Relaxed point defects in SmSrAl6 (P-6m2)

Each is one defect in a periodic cell, named by the atoms that it adds and removes. Nearby atoms may have rearranged, and its site needn't be the most stable one. Unless it was free, the lattice is the bulk crystal's, which may come from another functional.

One interstitial H atom (Al12HSm2Sr2), relaxed in r2SCAN with the lattice free:
17
Lattice="3.2593 -5.7044 0 6.5698 0.0295 0 0 0 9.3433" pbc="T T T"
Al 3.212 -4.109 2.335
Sr 6.496 -3.734 2.29
Al 1.346 -0.761 2.312
Al 5.179 -0.703 2.335
Al 4.578 -4.897 4.653
Al 8.449 -4.862 4.653
Sm 3.278 -1.877 4.653
Al 6.544 -1.492 4.653
Al 3.212 -4.109 6.971
Sr 6.496 -3.734 7.016
Al 1.346 -0.761 6.993
Al 5.179 -0.703 6.971
Al 4.574 -4.917 9.324
Al 8.477 -4.878 9.324
H 5.479 -3.147 9.324
Sm 3.29 -1.884 9.324
Al 6.559 -1.478 9.324
